Relaxed point defects in Ca14CdZnO16 (P4mm)

Each is one defect in a periodic cell, named by the atoms that it adds and removes. Nearby atoms may have rearranged, and its site needn't be the most stable one. Unless it was free, the lattice is the bulk crystal's, which may come from another functional.

Zn in place of one O atom (Ca28Cd2O31Zn3, charge +3, atomic moments summing to 0.6 μB), loosely relaxed in r2SCAN:
64
Lattice="0 0 -9.5647 0 9.502 -4.7824 9.502 0 -4.7824" pbc="T T T"
O 9.425 7.1 -16.751
O 7.122 9.458 -16.751
Ca 9.486 4.767 -16.736
Ca 4.773 7.273 -14.495
O 9.482 4.748 -14.361
O 7.118 2.388 -14.343
Ca 7.165 4.733 -14.346
O 2.436 7.062 -14.318
O 7.087 7.075 -14.337
Ca 9.48 7.15 -14.335
Ca 7.166 9.493 -14.346
Zn 3.99 5.512 -12.502
Cd 9.487 0.012 -11.969
Ca 7.289 2.22 -11.985
Ca 9.497 4.74 -11.989
O 2.307 4.833 -12.024
Ca 7.107 7.113 -11.963
O 4.671 7.187 -12.019
O 7.095 9.484 -11.97
O 4.828 2.348 -11.935
O 7.169 4.677 -11.925
Ca 2.17 7.326 -11.928
Zn 5.411 4.097 -11.479
O 4.806 4.69 -9.678
Ca 2.347 0.014 -9.601
O 4.754 0.002 -9.582
Ca 0.032 2.349 -9.599
O 2.396 2.389 -9.599
O 7.131 2.376 -9.586
O 9.499 4.748 -9.58
Ca 2.407 4.757 -9.603
O 2.366 7.129 -9.595
Ca 4.746 7.106 -9.587
O 7.118 7.101 -9.593
Ca 9.485 7.154 -9.599
O 0.005 9.499 -9.573
Ca 7.155 9.469 -9.598
Ca 4.749 2.289 -9.492
Ca 7.193 4.754 -9.472
Zn 4.762 4.627 -7.451
Ca 4.742 0.021 -7.175
O 2.384 0.064 -7.19
O 0.061 2.413 -7.187
Ca 2.398 2.388 -7.196
Ca 7.13 2.358 -7.168
O 4.764 2.483 -7.155
O 2.675 4.757 -7.222
O 0 7.067 -7.183
Ca 2.4 7.13 -7.208
O 4.739 7.115 -7.231
Ca 7.08 7.114 -7.189
Cd 0.007 9.496 -7.186
Ca 4.767 9.497 -7.214
O 6.844 4.734 -7.135
Ca 2.233 4.732 -4.924
Ca 2.353 0.02 -4.77
O 4.753 0.023 -4.806
Ca 0.008 2.337 -4.776
Ca 4.771 2.322 -4.788
O 2.424 2.422 -4.784
O 0.008 9.496 -4.8
O 2.407 0.02 -2.405
O 0.007 2.432 -2.407
Ca 2.392 2.394 -2.409

Zn in place of one O atom (Ca28Cd2O31Zn3, charge +1, atomic moments summing to 0.6 μB), loosely relaxed in r2SCAN:
64
Lattice="0 0 -9.5647 0 9.502 -4.7824 9.502 0 -4.7824" pbc="T T T"
Ca 7.132 7.131 -16.715
Ca 9.479 2.365 -14.353
O 9.47 4.752 -14.366
Ca 2.361 9.479 -14.353
O 4.748 9.466 -14.368
O 9.495 9.498 -14.377
Ca 7.09 4.762 -14.323
Ca 4.761 7.087 -14.319
O 7.122 7.124 -14.328
Zn 4.117 4.118 -12.718
O 7.093 0.03 -11.96
O 4.611 2.276 -12.046
Ca 7.06 2.43 -11.976
O 9.47 2.408 -11.982
O 2.277 4.612 -12.047
O 0.031 7.092 -11.962
Ca 2.43 7.061 -11.976
Ca 7.278 7.278 -11.955
O 2.409 9.47 -11.982
O 7.248 4.878 -11.846
O 4.879 7.245 -11.847
Zn 5.384 5.381 -11.486
O 0.001 0.005 -9.567
Ca 7.136 0.025 -9.593
Ca 9.475 2.346 -9.608
O 2.356 2.356 -9.602
Ca 4.732 2.432 -9.629
O 7.101 2.394 -9.603
Ca 2.43 4.731 -9.629
Ca 0.023 7.139 -9.594
O 2.393 7.101 -9.603
Ca 2.344 9.475 -9.608
O 4.748 9.501 -9.574
O 4.833 4.834 -9.545
Ca 7.198 4.766 -9.462
Ca 4.765 7.197 -9.465
O 7.156 7.157 -9.544
O 4.735 2.4 -7.271
O 2.414 4.738 -7.271
Cd 0.002 0.001 -7.189
Ca 4.767 0.015 -7.222
O 7.127 0.062 -7.181
Ca 2.372 2.372 -7.235
Ca 7.095 2.408 -7.198
O 9.44 2.37 -7.2
Ca 9.485 4.728 -7.169
Ca 0.016 4.765 -7.222
Zn 4.76 4.78 -7.205
O 0.062 7.125 -7.182
Ca 2.404 7.098 -7.198
O 2.372 9.44 -7.2
Ca 4.731 9.486 -7.171
O 7.082 4.77 -7.135
O 4.767 7.073 -7.136
Ca 4.753 2.248 -4.96
Ca 2.251 4.753 -4.959
Ca 7.155 0.019 -4.768
O 2.371 2.371 -4.833
O 7.092 2.407 -4.785
O 0.002 4.752 -4.791
O 2.405 7.093 -4.785
Ca 0.016 7.159 -4.769
Cd 0.003 0.003 -2.408
Ca 2.244 2.243 -2.404

Zn in place of one O atom (Ca28Cd2O31Zn3, charge -1, atomic moments summing to 0.5 μB), relaxed in r2SCAN:
64
Lattice="0 0 -9.5647 0 9.502 -4.7824 9.502 0 -4.7824" pbc="T T T"
Ca 7.15 7.149 -16.754
O 7.197 7.198 -14.372
Ca 7.344 4.785 -14.316
Ca 4.78 7.316 -14.32
Zn 4.789 4.754 -14.026
O 7.121 0.007 -11.979
Ca 7.065 2.431 -11.975
O 9.5 2.376 -11.976
O 0.006 7.119 -11.975
Ca 2.4 7.105 -11.965
Ca 7.073 7.07 -11.987
Cd 9.495 9.497 -11.97
O 4.731 2.204 -11.917
O 7.32 4.746 -11.947
O 2.254 4.751 -11.88
O 4.726 7.284 -11.927
Zn 4.492 4.702 -11.801
O 4.729 4.743 -9.865
Ca 2.351 0.017 -9.574
O 4.757 0.04 -9.584
Ca 7.161 0.035 -9.575
Ca 9.473 2.349 -9.582
Ca 0.016 2.351 -9.573
O 2.364 2.365 -9.568
Ca 4.744 2.409 -9.568
O 7.119 2.39 -9.572
O 0.059 4.761 -9.588
Ca 7.074 4.757 -9.626
O 2.385 7.127 -9.56
Ca 4.753 7.079 -9.601
O 7.135 7.138 -9.581
Ca 0.033 7.169 -9.568
Ca 9.489 7.151 -9.588
O 4.747 9.446 -9.557
Ca 2.344 9.477 -9.575
Ca 7.149 9.493 -9.587
Ca 2.405 4.748 -9.531
O 9.457 4.75 -9.548
Cd 0.006 0.021 -7.185
O 2.373 0.001 -7.19
Ca 4.748 0.013 -7.181
O 7.122 0.01 -7.182
O 4.759 2.274 -7.208
Ca 2.422 2.419 -7.178
Ca 7.078 2.407 -7.186
O 9.482 2.392 -7.181
Ca 0.024 4.748 -7.174
O 2.278 4.757 -7.19
O 7.096 4.785 -7.232
Ca 9.486 4.752 -7.187
O 0.012 7.127 -7.179
Ca 2.409 7.078 -7.177
O 4.787 7.086 -7.213
O 2.384 9.477 -7.178
Ca 4.752 9.467 -7.185
Zn 5.027 4.966 -6.778
O 0.002 0.007 -4.793
Ca 4.717 2.196 -4.821
O 2.32 2.323 -4.799
O 7.102 2.41 -4.797
Ca 2.215 4.722 -4.826
O 2.403 7.104 -4.79
Ca 2.399 2.387 -2.413
O -0.001 0.001 -0.015

Zn in place of one O atom (Ca28Cd2O31Zn3, charge -3, atomic moments summing to 1.5 μB), loosely relaxed in r2SCAN:
64
Lattice="0 0 -9.5647 0 9.502 -4.7824 9.502 0 -4.7824" pbc="T T T"
Ca 7.07 4.761 -14.382
Ca 4.763 7.07 -14.381
O 7.124 7.122 -14.353
O 9.496 9.493 -14.351
Ca 9.302 2.351 -14.349
O 9.431 4.808 -14.338
Ca 9.486 7.137 -14.348
Ca 2.354 9.3 -14.348
O 4.812 9.431 -14.338
Ca 7.14 9.484 -14.348
O 4.745 4.745 -14.018
Zn 4.817 4.81 -12.056
O 7.12 0.004 -11.956
O 4.796 2.332 -12.01
Ca 7.088 2.4 -11.956
Ca 9.47 4.724 -11.985
O 2.327 4.794 -12.01
O 7.157 4.755 -11.99
O 0.005 7.118 -11.955
Ca 2.403 7.085 -11.956
Ca 7.099 7.099 -11.962
O 9.481 7.118 -11.954
O 4.757 7.16 -11.99
Ca 4.725 9.47 -11.984
O 7.12 9.48 -11.954
Ca 4.72 0.05 -11.92
O 9.417 2.369 -11.903
Ca 0.049 4.718 -11.921
O 2.371 9.414 -11.902
O 4.815 4.815 -10.148
O 7.17 2.369 -9.562
Ca 9.476 2.361 -9.56
Ca 4.909 2.474 -9.583
O 9.47 4.734 -9.554
Ca 2.475 4.907 -9.586
O 7.115 7.113 -9.562
Ca 9.475 7.082 -9.563
O 2.372 7.168 -9.561
O 9.422 9.42 -9.566
Ca 2.363 9.474 -9.56
O 4.736 9.471 -9.554
Ca 7.084 9.473 -9.564
Zn 2.346 2.344 -9.542
Ca 7.08 4.761 -9.545
Ca 4.763 7.079 -9.545
Zn 4.655 4.653 -7.387
Cd 0.021 0.019 -7.201
Ca 7.078 2.406 -7.172
O 9.443 2.357 -7.217
Ca 2.408 7.075 -7.172
Ca 7.089 7.088 -7.171
O 2.359 9.442 -7.217
O 4.796 2.172 -7.058
O 2.171 4.794 -7.056
O 7.329 4.754 -7.148
O 4.756 7.331 -7.149
Ca 2.415 2.414 -7.007
O 2.356 2.354 -4.771
Ca 4.754 2.402 -4.777
O 7.05 2.365 -4.78
Ca 2.403 4.752 -4.776
O 2.367 7.049 -4.78
Ca 2.42 2.42 -2.535
Cd 0.014 0.012 -2.368

One Zn vacancy (Ca56Cd4O64Zn3, charge -2), relaxed in r2SCAN:
127
Lattice="-9.502 -9.502 0 9.502 -9.502 0 0 -9.502 9.5647" pbc="T T T"
Ca 2.434 -14.253 0.052
Ca 4.751 -11.936 0.052
Ca -4.751 -7.068 0.052
Ca -2.434 -4.751 0.052
Cd 0 -19.004 2.38
Ca -2.397 -16.607 2.375
O -0.021 -16.618 2.381
Ca 2.429 -16.576 2.39
O -4.751 -16.485 2.365
O -6.983 -14.253 2.364
O -2.519 -14.253 2.365
Ca -0.041 -14.253 2.381
O 2.199 -14.253 2.394
O -4.751 -12.021 2.364
Ca -7.105 -11.899 2.375
Ca -2.397 -11.899 2.375
O -0.021 -11.888 2.381
Ca 2.429 -11.931 2.39
Ca 7.074 -11.931 2.389
O 4.751 -11.702 2.394
O -7.116 -9.523 2.381
Ca -4.751 -9.543 2.381
O -2.386 -9.523 2.38
Cd 0 -9.502 2.38
O 2.386 -9.481 2.382
Ca 4.751 -9.461 2.381
O 7.116 -9.481 2.38
O -4.751 -7.303 2.394
Ca -2.428 -7.074 2.389
O 0.022 -7.116 2.381
Ca 2.397 -7.105 2.375
O -2.199 -4.751 2.394
Ca 0.041 -4.751 2.381
O 0.022 -2.386 2.381
Zn -4.752 -14.254 2.605
Ca 4.751 -16.574 4.748
O -4.751 -14.253 4.662
Ca 2.43 -14.253 4.748
Ca 7.072 -14.253 4.748
Ca 4.751 -11.932 4.748
Ca 0 -21.372 4.768
O -4.751 -18.966 4.78
Ca -2.368 -19.004 4.767
O 0 -19.004 4.779
Ca 2.368 -19.004 4.767
Ca -4.751 -16.585 4.79
O -2.378 -16.626 4.772
Ca 0 -16.636 4.767
O 2.373 -16.631 4.772
O -9.464 -14.253 4.78
Ca -7.083 -14.253 4.79
Ca -2.419 -14.253 4.79
O -0.038 -14.253 4.78
O -7.124 -11.881 4.773
Ca -4.751 -11.921 4.79
O -2.378 -11.881 4.773
Ca 0 -11.87 4.767
O 2.373 -11.875 4.772
O 7.129 -11.875 4.772
O -4.751 -9.54 4.78
Ca -2.368 -9.502 4.768
O 0 -9.502 4.779
Ca 2.368 -9.502 4.767
O -2.373 -7.129 4.772
Ca 0 -7.134 4.768
O 2.378 -7.124 4.773
O 4.751 -14.253 5.176
Zn 4.752 -14.254 7.149
O -2.322 -23.755 7.156
Ca 0.014 -23.755 7.165
Ca -2.399 -21.403 7.152
O 0.009 -21.396 7.163
Ca 2.4 -21.404 7.177
O -4.751 -21.327 7.155
O -7.11 -18.995 7.164
Ca -4.751 -18.99 7.165
O -2.392 -18.995 7.163
Cd 0 -19.004 7.164
O 2.392 -19.013 7.164
Ca 4.751 -19.019 7.165
O 4.751 -16.681 7.155
O -9.493 -16.612 7.164
Ca -7.102 -16.604 7.177
O -4.751 -16.552 7.155
Ca -2.4 -16.604 7.177
O -0.009 -16.612 7.164
Ca 2.399 -16.605 7.153
Ca 7.103 -16.605 7.152
O -7.05 -14.253 7.154
O -2.452 -14.253 7.155
Ca -0.014 -14.253 7.165
O 2.322 -14.253 7.154
O -4.751 -11.954 7.155
Ca -2.4 -11.902 7.177
O -0.009 -11.894 7.163
Ca 2.399 -11.901 7.152
O -2.392 -9.511 7.163
Cd 0 -9.502 7.164
Zn -4.752 -14.254 7.323
O 4.751 -14.253 9.17
O -4.751 -14.253 9.299
Ca -2.428 -23.755 9.517
O -0.016 -23.755 9.546
Ca -4.751 -21.433 9.516
O -4.751 -19.02 9.546
O 0 -19.004 9.548
O 4.751 -18.988 9.546
Ca 4.751 -16.576 9.516
O 0.016 -14.253 9.546
Ca 2.429 -14.253 9.516
O 0 -9.502 9.548
Ca 0.003 -26.138 9.56
O -2.376 -21.38 9.552
Ca 0.003 -21.373 9.56
O 2.377 -21.381 9.562
Ca -7.133 -19.001 9.559
Ca -2.369 -19.001 9.56
Ca 2.369 -19.007 9.559
Ca 7.134 -19.007 9.56
O -7.125 -16.627 9.562
O -2.377 -16.627 9.561
Ca -0.003 -16.636 9.56
O 2.376 -16.628 9.552
O 7.126 -16.628 9.552
O -2.377 -11.879 9.561
Ca -0.003 -11.871 9.56
O 2.376 -11.879 9.552

One Ca vacancy (Ca55Cd4O64Zn4, charge -2), relaxed in r2SCAN:
127
Lattice="-9.502 -9.502 0 9.502 -9.502 0 0 -9.502 9.5647" pbc="T T T"
Ca 0.008 -16.645 0.009
O 2.378 -16.627 0.007
Ca 2.43 -14.262 0.019
Ca -2.43 -14.244 0.019
O -7.124 -11.878 0.007
Ca -4.751 -11.881 0.049
O -2.378 -11.878 0.007
Ca -0.007 -11.86 0.009
O 2.381 -11.875 0.007
O 7.121 -11.875 0.007
O 4.751 -9.501 0.037
Ca -4.751 -7.122 0.049
O -2.378 -7.126 0.007
Ca -0.007 -7.143 0.009
O 2.381 -7.128 0.007
O 7.121 -7.128 0.007
Ca -2.43 -4.759 0.019
Ca 2.43 -4.742 0.019
Ca 0.008 -2.358 0.009
Ca -7.074 -9.502 0.059
Ca -2.428 -9.502 0.059
Cd -0.013 -19.004 2.394
O 2.229 -19.004 2.395
Ca 2.443 -16.653 2.394
Ca -2.379 -16.599 2.397
O -0.01 -16.589 2.396
O -4.751 -16.487 2.393
O 4.751 -16.214 2.377
O -7.107 -14.273 2.402
O -2.394 -14.273 2.403
Ca 0 -14.253 2.397
O 2.395 -14.232 2.402
O 7.107 -14.232 2.403
O -4.751 -12.291 2.377
O 4.751 -12.017 2.392
Ca -7.059 -11.853 2.394
Ca -2.444 -11.853 2.394
O 0.01 -11.916 2.395
Ca 2.378 -11.906 2.397
Ca 7.123 -11.906 2.397
O -2.229 -9.502 2.395
Cd 0.013 -9.502 2.394
O 2.408 -9.502 2.395
Ca 4.751 -9.502 2.392
O 7.094 -9.501 2.394
Ca -2.444 -7.151 2.394
O 0.01 -7.087 2.396
Ca 2.378 -7.097 2.397
Ca 0 -4.751 2.397
O -0.01 -2.414 2.395
Zn -4.751 -14.27 2.619
Zn 4.752 -14.235 2.619
Ca 2.425 -19.004 4.73
Ca 4.751 -16.636 4.745
O -4.751 -14.27 4.725
O 4.751 -14.234 4.726
Ca -4.751 -11.869 4.745
Ca -2.426 -9.502 4.73
O 4.751 -9.501 4.747
O 0 -23.755 4.798
O -2.375 -21.372 4.785
Ca 0.01 -21.36 4.782
Ca -2.355 -19.003 4.792
O -0.006 -19.003 4.82
Ca -4.751 -16.583 4.805
O -2.375 -16.635 4.785
Ca 0.01 -16.647 4.782
O 2.38 -16.628 4.782
O 7.122 -16.628 4.781
O 0 -14.252 4.798
Ca 2.414 -14.257 4.792
Ca 7.088 -14.257 4.792
Ca -7.089 -14.248 4.792
Ca -2.414 -14.248 4.792
O -7.122 -11.877 4.781
O -2.38 -11.877 4.781
Ca -0.011 -11.858 4.782
O 2.375 -11.87 4.785
Ca 4.751 -11.921 4.804
O 0.006 -9.501 4.82
Ca 2.355 -9.502 4.792
Ca -0.01 -7.145 4.782
O 2.375 -7.133 4.785
O 4.751 -19.003 4.959
O -0.001 -26.094 7.178
Ca 0 -23.755 7.182
Ca -2.395 -21.393 7.186
O 0.001 -21.416 7.177
Ca 2.397 -21.395 7.168
O -7.104 -19.004 7.163
Ca -4.751 -19.004 7.151
O -2.399 -19.004 7.162
Cd 0.001 -19.004 7.178
O 2.399 -19.004 7.192
Ca 4.751 -19.004 7.201
O 7.104 -19.004 7.191
Ca -7.108 -16.614 7.186
Ca -2.395 -16.614 7.186
O 0.001 -16.591 7.178
Ca 2.397 -16.612 7.168
Ca 7.105 -16.613 7.168
O -4.751 -16.532 7.156
O 4.751 -16.535 7.167
O -7.073 -14.254 7.169
O -2.429 -14.253 7.17
Ca 0 -14.253 7.182
O 2.43 -14.252 7.169
O 7.073 -14.252 7.17
O -4.751 -11.971 7.166
O 4.751 -11.971 7.156
Ca -2.398 -11.893 7.168
O -0.001 -11.914 7.177
Ca 2.395 -11.891 7.186
Cd -0.001 -9.502 7.178
Zn -4.751 -14.259 7.3
Zn 4.751 -14.248 7.3
O -4.751 -14.25 9.332
O 4.751 -14.255 9.333
O -4.752 -19.004 9.388
O 0.008 -19.004 9.535
O -0.009 -9.502 9.535
O 0 -23.755 9.561
Ca 4.751 -21.442 9.561
Ca 2.358 -19.004 9.562
Ca 7.143 -19.004 9.562
Ca 4.751 -16.565 9.561
O 0 -14.253 9.561
